Relaxed surfaces of Te3BiSSbAsI (Pm)

Miller indices refer to the conventional cell with roughly a = 7.2 Å, b = 4.2 Å, c = 16.9 Å, beta = 98.2°. A slab's termination, or an adsorbate's site, needn't be the most stable one. Unless it was free, the lattice is the bulk crystal's, which may come from another functional.

A (001) slab (2 As, 2 Bi, 2 I, 2 S, 2 Sb and 6 Te atoms), relaxed in r2SCAN+rVV10 with the first 4 atoms held:
16
Lattice="4.15 0 0 0 7.2364 0 0 0 28.2082" pbc="T T F"
Te 2.075 1.196 13.978
Te 0 4.844 13.978
Sb 2.075 3.63 15.731
Sb 0 7.229 15.697
I 2.075 1.116 7.168
Te 0 4.825 7.417
As 2.075 3.784 8.983
As 0 7.031 9.008
Te 2.075 5.987 10.596
I 0 2.435 10.811
S 0 2.437 17.387
S 2.075 5.997 17.385
Bi 2.075 1.204 19.163
Bi 0 4.817 19.156
Te 2.075 3.602 20.974
Te 0 7.229 20.972

A (001) slab (2 As, 2 Bi, 2 I, 2 S, 2 Sb and 6 Te atoms), relaxed in r2SCAN+rVV10 with the first 4 atoms held:
16
Lattice="4.15 0 0 0 7.2364 0 0 0 28.2082" pbc="T T F"
Bi 2.075 1.197 12.407
Bi 0 4.808 12.409
Te 2.075 3.582 14.23
Te 0 7.235 14.222
Te 2.075 1.205 7.23
Te 0 4.825 7.233
Sb 0 7.226 8.95
Sb 2.075 3.617 8.979
S 0 2.424 10.633
S 2.075 5.999 10.636
I 2.075 5.994 17.386
Te 0 2.443 17.602
As 2.075 1.399 19.193
As 0 4.645 19.21
Te 2.075 3.605 20.78
I 0 0.075 21.028
